Relaxed structures: R3c BiFeO3(11-20) on Fd-3m Si(110)

1 cell of BiFeO3(11-20) on 2 of Si(110), with [1-10-1] along [001]; the film is strained by −2.3% and −3.0% in the plane and +1.8% along its normal. The learned potential PET-MAD placed the film on the substrate, for up to three pairs of terminations. DFT then relaxed up to 6 Å on each side of the interface, with the rest of the substrate held and the rest of the film rigid, and the same atoms of each slab alone.

The interface (14 Bi, 14 Fe, 4 H, 42 O and 48 Si atoms), relaxed in r2SCAN+rVV10:
122
Lattice="0 5.431 0 -7.6806 0 0 0 0 56" pbc="T T F"
H -7.673 2.223 6.503
H -3.832 2.223 6.503
H -5.749 4.58 6.503
H -1.909 4.58 6.503
Si -5.753 0.02 7.718
Si -1.913 0.02 7.718
Si -7.672 1.355 7.72
Si -3.832 1.355 7.72
Si -7.675 2.723 9.619
Si -3.835 2.723 9.619
Si -5.754 4.077 9.618
Si -1.914 4.077 9.618
Si -5.758 0.004 11.533
Si -1.918 0.004 11.533
Si -7.677 1.359 11.531
Si -3.836 1.359 11.531
Si -3.84 2.716 13.446
Si 0 2.716 13.446
Si -5.76 4.073 13.446
Si -1.92 4.073 13.446
Si -5.76 0 15.366
Si -1.92 0 15.366
Si -3.84 1.358 15.366
Si 0 1.358 15.366
Si -3.84 2.716 17.286
Si 0 2.716 17.286
Si -5.76 4.073 17.286
Si -1.92 4.073 17.286
Si -5.76 0 19.206
Si -1.92 0 19.206
Si -3.84 1.358 19.206
Si 0 1.358 19.206
Si -3.84 2.716 21.127
Si 0 2.716 21.127
Si -5.76 4.073 21.127
Si -1.92 4.073 21.127
Si -5.76 0 23.047
Si -1.92 0 23.047
Si -3.84 1.358 23.047
Si 0 1.358 23.047
Si -3.844 2.719 24.961
Si 0 2.717 24.965
Si -5.763 4.074 24.967
Si -1.921 4.069 24.958
Si -3.843 1.344 26.864
Si 0 1.349 26.877
Si -5.764 5.42 26.891
Si -1.919 5.422 26.873
Si -7.67 2.691 28.804
Si -3.85 2.696 28.777
Si -5.76 4.09 28.826
Si -1.92 4.073 28.79
O -7.657 1.749 30.188
O -3.859 1.747 30.155
Bi -1.929 0.105 31.167
Bi -5.749 0.075 31.284
Fe -3.832 2.944 31.697
Fe -0.021 2.943 31.745
O -1.909 3.269 31.655
O -5.773 3.248 31.821
O -3.793 4.8 32.396
O -0.035 4.856 32.355
O -3.712 1.886 33.187
O -0.082 2.001 33.363
O -5.741 0.398 34.043
Fe -7.649 0.118 34.227
Fe -3.875 0.15 34.254
Bi -2.028 2.611 34.42
Bi -5.829 2.598 34.455
O -1.89 0.418 34.577
O -7.313 4.234 35.609
O -3.975 1.731 35.657
O -7.292 1.501 35.879
O -3.961 4.554 36.001
O -1.884 3.111 36.766
Fe -3.861 2.866 37.143
Fe -0.022 2.867 37.17
Bi -5.957 5.358 37.156
Bi -2.117 5.357 37.157
O -5.724 3.114 37.544
O -0.12 4.554 38.311
O -3.453 1.554 38.478
O -3.454 4.271 38.663
O -0.121 1.839 38.83
O -5.724 0.395 39.595
Fe -3.862 0.151 39.999
Fe -0.021 0.151 39.972
Bi -5.957 2.642 39.986
Bi -2.117 2.642 39.985
O -1.883 0.399 40.373
O -3.961 1.839 41.14
O -7.293 4.27 41.307
O -7.295 1.556 41.492
O -3.961 4.554 41.659
O -1.884 3.111 42.424
Fe -3.861 2.866 42.801
Fe -0.022 2.867 42.828
Bi -5.957 5.358 42.814
Bi -2.117 5.357 42.815
O -5.724 3.114 43.202
O -0.12 4.554 43.969
O -3.453 1.554 44.136
O -3.44 4.261 44.322
O -0.167 1.823 44.447
O -5.703 0.361 45.159
Bi -5.869 2.624 45.5
Bi -2.088 2.628 45.625
Fe -3.857 0.095 45.702
Fe -0.008 0.124 45.652
O -1.894 0.426 46.103
O -4.064 1.824 46.703
O -7.06 1.508 46.97
O -7.346 4.319 47.104
O -4.14 4.492 47.345
O -1.799 2.639 48.047
Fe -7.617 2.69 48.333
Fe -4.181 2.869 48.314
Bi -6.028 0.032 48.544
Bi -2.117 0.552 48.69
O -5.961 3.278 49.041
O -0.165 1.117 49.482
O -3.75 1.607 49.541

The strained slab of R3c BiFeO3(11-20) alone (14 Bi, 14 Fe and 42 O atoms), relaxed in r2SCAN+rVV10:
70
Lattice="0 5.431 0 -7.6806 0 0 0 0 33.6" pbc="T T F"
O -3.967 1.151 7.246
O -0.023 1.254 7.362
O -1.968 3.25 7.716
Bi -5.851 0.449 8.144
Bi -2.038 0.028 8.173
Fe -3.738 2.712 8.334
Fe -0.176 2.817 8.408
O -5.757 2.634 8.591
O -0.277 4.523 9.431
O -3.527 4.263 9.635
O -3.199 1.512 9.729
O -0.269 1.885 10.091
O -5.716 0.454 10.552
Fe -3.835 0.101 11.082
Fe -0.028 0.108 11.055
Bi -5.918 2.637 11.144
Bi -2.075 2.662 11.212
O -1.876 0.405 11.635
O -4.06 1.835 12.287
O -7.237 4.256 12.434
O -7.195 1.526 12.62
O -3.953 4.545 12.809
O -1.876 3.102 13.574
Fe -3.853 2.857 13.95
Fe -0.014 2.857 13.978
Bi -5.949 5.348 13.963
Bi -2.109 5.348 13.965
O -5.716 3.105 14.352
O -0.112 4.545 15.119
O -3.445 1.545 15.285
O -3.447 4.262 15.47
O -0.113 1.829 15.638
O -5.716 0.386 16.403
Fe -3.854 0.142 16.807
Fe -0.013 0.142 16.779
Bi -5.95 2.633 16.794
Bi -2.109 2.633 16.792
O -1.875 0.39 17.181
O -3.953 1.829 17.948
O -7.285 4.26 18.114
O -7.287 1.546 18.299
O -3.953 4.545 18.467
O -1.876 3.102 19.232
Fe -3.853 2.857 19.608
Fe -0.014 2.857 19.636
Bi -5.949 5.348 19.621
Bi -2.109 5.348 19.623
O -5.716 3.105 20.01
O -0.112 4.545 20.777
O -3.445 1.545 20.943
O -3.432 4.251 21.13
O -0.159 1.814 21.254
O -5.695 0.352 21.967
Bi -5.861 2.614 22.308
Bi -2.08 2.619 22.433
Fe -3.849 0.086 22.509
Fe -0.001 0.115 22.46
O -1.886 0.417 22.911
O -4.056 1.815 23.511
O -7.052 1.499 23.777
O -7.338 4.31 23.912
O -4.132 4.482 24.153
O -1.791 2.63 24.855
Fe -7.609 2.68 25.141
Fe -4.173 2.86 25.122
Bi -6.02 0.022 25.352
Bi -2.109 0.542 25.498
O -5.953 3.269 25.849
O -0.157 1.108 26.29
O -3.743 1.597 26.349

The interface (14 Bi, 14 Fe, 4 H, 42 O and 48 Si atoms), relaxed in r2SCAN+rVV10:
122
Lattice="0 5.431 0 -7.6806 0 0 0 0 57.6" pbc="T T F"
H -7.673 2.223 7.267
H -3.832 2.223 7.267
H -5.749 4.58 7.266
H -1.909 4.58 7.266
Si -5.753 0.02 8.482
Si -1.913 0.02 8.482
Si -7.672 1.355 8.483
Si -3.832 1.355 8.483
Si -7.675 2.723 10.383
Si -3.835 2.723 10.383
Si -5.754 4.077 10.381
Si -1.914 4.077 10.381
Si -5.758 0.004 12.296
Si -1.918 0.004 12.296
Si -7.677 1.359 12.295
Si -3.836 1.359 12.295
Si -3.84 2.716 14.21
Si 0 2.716 14.21
Si -5.76 4.073 14.21
Si -1.92 4.073 14.21
Si -5.76 0 16.13
Si -1.92 0 16.13
Si -3.84 1.358 16.13
Si 0 1.358 16.13
Si -3.84 2.716 18.05
Si 0 2.716 18.05
Si -5.76 4.073 18.05
Si -1.92 4.073 18.05
Si -5.76 0 19.97
Si -1.92 0 19.97
Si -3.84 1.358 19.97
Si 0 1.358 19.97
Si -3.84 2.716 21.89
Si 0 2.716 21.89
Si -5.76 4.073 21.89
Si -1.92 4.073 21.89
Si -5.76 0 23.81
Si -1.92 0 23.81
Si -3.84 1.358 23.81
Si 0 1.358 23.81
Si -3.806 2.734 25.703
Si -0.048 2.701 25.748
Si -5.775 4.02 25.668
Si -1.919 4.12 25.804
Si -5.754 0.046 27.466
Si -3.826 1.367 27.59
Si -0.024 1.326 27.673
Si -1.957 5.378 27.855
Si -5.804 4.196 29.36
Si -4.009 2.673 29.522
Si -0.03 2.797 29.513
Si -2.026 4.095 29.967
O -7.368 2.05 31.02
O -3.192 4.974 31.049
Bi -5.255 0.846 31.171
O -0.905 4.474 31.27
Bi -1.504 0.904 32.409
Fe -7.253 3.658 32.416
Fe -3.677 3.872 32.561
O -5.46 3.659 32.713
O -2.986 2.491 33.648
O -0.094 5.182 33.654
O -0.119 2.486 33.8
O -3.043 5.153 33.825
O -5.421 1.349 34.811
Fe -7.34 0.98 35.092
Fe -3.559 1.043 35.126
Bi -1.667 3.509 35.185
Bi -5.55 3.498 35.258
O -1.589 1.298 35.642
O -3.728 2.822 36.311
O -6.949 5.215 36.541
O -7.02 2.535 36.592
O -3.678 0.086 36.852
O -1.601 4.073 37.617
Bi -5.674 0.889 38.007
Bi -1.834 0.889 38.008
Fe -7.42 3.829 38.021
Fe -3.579 3.829 37.994
O -5.441 4.077 38.395
O -7.518 0.086 39.162
O -3.17 2.517 39.328
O -3.172 5.234 39.514
O -7.519 2.801 39.681
O -5.441 1.358 40.446
Fe -7.419 1.113 40.823
Fe -3.579 1.114 40.85
Bi -5.675 3.604 40.837
Bi -1.834 3.605 40.836
O -1.6 1.361 41.224
O -3.678 2.801 41.991
O -7.01 5.232 42.158
O -7.012 2.518 42.343
O -3.678 0.086 42.51
O -1.601 4.073 43.275
Bi -5.674 0.889 43.665
Bi -1.834 0.889 43.666
Fe -7.42 3.829 43.679
Fe -3.579 3.829 43.652
O -5.441 4.077 44.053
O -7.518 0.086 44.82
O -3.17 2.517 44.987
O -3.16 5.213 45.142
O -7.561 2.819 45.336
O -5.478 1.344 46.079
Bi -1.875 3.599 46.441
Fe -7.397 1.111 46.478
Fe -3.614 1.087 46.491
Bi -5.673 3.62 46.484
O -1.577 1.356 46.852
O -3.701 2.765 47.529
O -7.019 5.14 47.726
O -3.665 0.039 48.055
O -6.979 2.479 48.084
Bi -1.789 0.747 49.199
Fe -7.446 3.88 49.19
O -1.759 3.896 49.209
Fe -3.566 3.295 49.338
Bi -5.518 0.669 49.498
O -5.17 4.018 49.807
O -3.41 1.707 50.3
O -7.429 5.258 50.382

The strained slab of R3c BiFeO3(11-20) alone (14 Bi, 14 Fe and 42 O atoms), relaxed in r2SCAN+rVV10:
70
Lattice="0 5.431 0 -7.6806 0 0 0 0 33.6" pbc="T T F"
O -3.636 5.418 7.26
O -7.303 1.771 7.355
O -1.499 3.973 7.847
Bi -1.69 0.724 8.142
Fe -7.431 3.396 8.3
Fe -3.512 3.874 8.346
Bi -5.601 0.75 8.36
O -5.52 3.867 8.403
O -7.532 5.344 9.475
O -3.076 2.396 9.56
O -3.157 5.057 9.877
O -7.578 2.687 10.071
O -5.427 1.26 10.673
Fe -7.445 0.964 11.088
Fe -3.553 1.02 11.127
Bi -1.837 3.514 11.114
Bi -5.692 3.504 11.177
O -1.608 1.261 11.586
O -3.751 2.762 12.273
O -6.939 5.122 12.462
O -6.931 2.412 12.648
O -3.679 0.036 12.817
O -1.601 4.024 13.583
Bi -5.675 0.84 13.972
Bi -1.835 0.84 13.974
Fe -7.42 3.78 13.986
Fe -3.579 3.78 13.959
O -5.441 4.028 14.36
O -7.519 0.037 15.128
O -3.17 2.468 15.294
O -3.172 5.185 15.479
O -7.519 2.752 15.646
O -5.442 1.309 16.412
Fe -7.42 1.064 16.788
Fe -3.58 1.065 16.815
Bi -5.675 3.555 16.803
Bi -1.835 3.556 16.801
O -1.601 1.312 17.189
O -3.678 2.752 17.957
O -7.011 5.183 18.123
O -7.013 2.469 18.308
O -3.679 0.036 18.475
O -1.601 4.024 19.241
Bi -5.675 0.84 19.63
Bi -1.835 0.84 19.632
Fe -7.42 3.78 19.644
Fe -3.579 3.78 19.617
O -5.441 4.028 20.018
O -7.519 0.037 20.786
O -3.17 2.468 20.952
O -3.161 5.164 21.107
O -7.562 2.77 21.301
O -5.479 1.295 22.045
Fe -7.398 1.062 22.444
Bi -5.673 3.57 22.449
Bi -1.876 3.55 22.407
Fe -3.615 1.038 22.457
O -1.578 1.307 22.817
O -3.702 2.716 23.494
O -7.02 5.091 23.692
O -6.979 2.43 24.05
O -3.665 5.421 24.02
Bi -1.79 0.698 25.165
Fe -7.447 3.831 25.156
O -1.759 3.847 25.174
Fe -3.567 3.246 25.303
Bi -5.519 0.62 25.463
O -5.17 3.969 25.773
O -3.411 1.658 26.266
O -7.429 5.209 26.348

The interface (14 Bi, 14 Fe, 4 H, 42 O and 48 Si atoms), relaxed in r2SCAN+rVV10:
122
Lattice="0 5.431 0 -7.6806 0 0 0 0 57.6" pbc="T T F"
H -7.673 2.223 7.29
H -3.832 2.223 7.29
H -5.749 4.58 7.29
H -1.909 4.58 7.29
Si -5.753 0.02 8.506
Si -1.913 0.02 8.506
Si -7.672 1.355 8.507
Si -3.832 1.355 8.507
Si -7.675 2.723 10.406
Si -3.835 2.723 10.406
Si -5.754 4.077 10.405
Si -1.914 4.077 10.405
Si -5.758 0.004 12.32
Si -1.918 0.004 12.32
Si -7.677 1.359 12.319
Si -3.836 1.359 12.319
Si -3.84 2.716 14.233
Si 0 2.716 14.233
Si -5.76 4.073 14.233
Si -1.92 4.073 14.233
Si -5.76 0 16.153
Si -1.92 0 16.153
Si -3.84 1.358 16.153
Si 0 1.358 16.153
Si -3.84 2.716 18.074
Si 0 2.716 18.074
Si -5.76 4.073 18.074
Si -1.92 4.073 18.074
Si -5.76 0 19.994
Si -1.92 0 19.994
Si -3.84 1.358 19.994
Si 0 1.358 19.994
Si -3.84 2.716 21.914
Si 0 2.716 21.914
Si -5.76 4.073 21.914
Si -1.92 4.073 21.914
Si -5.76 0 23.834
Si -1.92 0 23.834
Si -3.84 1.358 23.834
Si 0 1.358 23.834
Si -0.049 2.754 25.735
Si -5.741 4.029 25.704
Si -3.806 2.694 25.771
Si -1.953 4.119 25.801
Si -5.763 0.103 27.472
Si -0.044 1.315 27.569
Si -3.836 1.411 27.752
Si -1.946 5.39 27.825
Si -5.969 4.215 29.311
Si -7.566 2.531 29.521
Si -4.005 2.935 29.583
Si -1.79 3.895 29.734
O -6.473 5.123 30.604
O -3.616 0.311 31.128
O -1.46 4.375 31.32
Bi -5.439 1.53 31.53
Bi -1.727 1.269 32.124
Fe -7.269 4.199 32.214
Fe -3.625 4.224 32.236
O -5.416 3.915 32.653
O -2.971 2.728 33.332
O -0.099 0.158 33.388
O -0.114 2.86 33.484
O -3.024 5.417 33.672
O -5.416 1.713 34.578
Fe -7.359 1.373 34.831
Fe -3.548 1.382 34.903
Bi -1.643 3.856 34.925
Bi -5.525 3.884 35.017
O -1.584 1.641 35.39
O -3.686 3.174 36.037
O -6.972 0.166 36.292
O -7.046 2.903 36.327
O -3.682 0.437 36.597
O -1.604 4.425 37.363
Fe -3.582 4.18 37.739
Bi -5.678 1.24 37.752
Bi -1.838 1.24 37.754
Fe -7.423 4.181 37.766
O -5.444 4.428 38.14
O -7.522 0.437 38.908
O -3.173 2.868 39.074
O -3.175 0.154 39.259
O -7.522 3.152 39.426
O -5.445 1.709 40.192
Fe -7.423 1.465 40.568
Fe -3.583 1.465 40.595
Bi -5.678 3.956 40.583
Bi -1.838 3.956 40.581
O -1.604 1.713 40.969
O -3.681 3.152 41.737
O -7.014 0.152 41.903
O -7.016 2.87 42.088
O -3.682 0.437 42.255
O -1.604 4.425 43.021
Bi -5.678 1.24 43.41
Bi -1.838 1.24 43.412
Fe -7.423 4.181 43.424
Fe -3.582 4.18 43.397
O -5.444 4.428 43.798
O -7.522 0.437 44.566
O -3.173 2.868 44.732
O -3.175 0.137 44.882
O -7.53 3.16 45.066
O -5.424 1.73 45.771
Bi -5.571 3.944 46.146
Fe -7.407 1.484 46.214
Fe -3.559 1.452 46.237
Bi -1.795 3.931 46.19
O -1.6 1.701 46.613
O -3.696 3.139 47.418
O -6.865 0.146 47.459
O -6.943 2.768 47.742
O -3.883 0.432 47.786
O -1.556 4.416 48.542
Fe -7.36 4.275 48.804
Fe -3.715 4.295 48.894
Bi -5.686 1.152 49.146
Bi -1.821 1.044 49.314
O -5.538 4.34 49.425
O -7.586 0.366 50.039
O -3.209 5.322 50.359

The strained slab of R3c BiFeO3(11-20) alone (14 Bi, 14 Fe and 42 O atoms), relaxed in r2SCAN+rVV10:
70
Lattice="0 5.431 0 -7.6806 0 0 0 0 33.6" pbc="T T F"
O -7.355 0.36 7.197
O -3.543 0.545 7.272
O -1.674 3.724 7.614
Bi -5.565 1.204 8.061
Bi -1.746 1.565 8.168
Fe -7.58 4.264 8.249
Fe -3.436 4.339 8.296
O -5.426 4.42 8.437
O -7.483 2.635 9.377
O -3.199 2.704 9.47
O -0.001 5.213 9.922
O -3.046 5.354 9.868
O -5.425 1.163 10.421
Bi -5.781 4.28 10.887
Fe -3.587 1.445 11.005
Fe -7.426 1.481 10.958
Bi -1.833 3.945 11.13
O -1.599 1.57 11.447
O -3.724 3.148 12.15
O -6.899 0.137 12.391
O -7.033 2.87 12.382
O -3.676 0.428 12.685
O -1.598 4.416 13.45
Bi -5.671 1.232 13.84
Bi -1.832 1.231 13.841
Fe -3.576 4.171 13.827
Fe -7.417 4.172 13.854
O -5.438 4.419 14.228
O -7.515 0.428 14.995
O -3.167 2.859 15.162
O -3.169 0.145 15.347
O -7.516 3.143 15.514
O -5.438 1.7 16.279
Fe -7.416 1.456 16.656
Fe -3.577 1.456 16.683
Bi -5.672 3.947 16.67
Bi -1.831 3.947 16.669
O -1.598 1.704 17.057
O -3.675 3.144 17.824
O -7.007 0.144 17.991
O -7.009 2.861 18.176
O -3.676 0.428 18.343
O -1.598 4.416 19.108
Bi -5.671 1.232 19.498
Bi -1.832 1.231 19.499
Fe -7.417 4.172 19.512
Fe -3.576 4.171 19.485
O -5.438 4.419 19.886
O -7.515 0.428 20.653
O -3.167 2.859 20.82
O -3.169 0.128 20.969
O -7.523 3.151 21.154
O -5.418 1.721 21.858
Bi -5.565 3.935 22.233
Fe -3.552 1.443 22.324
Fe -7.401 1.475 22.301
Bi -1.789 3.922 22.277
O -1.594 1.692 22.7
O -6.859 0.137 23.547
O -3.69 3.13 23.506
O -6.936 2.759 23.829
O -3.876 0.424 23.873
O -1.55 4.407 24.63
Fe -7.354 4.266 24.892
Fe -3.709 4.287 24.981
Bi -5.68 1.143 25.234
Bi -1.815 1.035 25.402
O -5.532 4.332 25.512
O -7.58 0.357 26.126
O -3.203 5.313 26.447
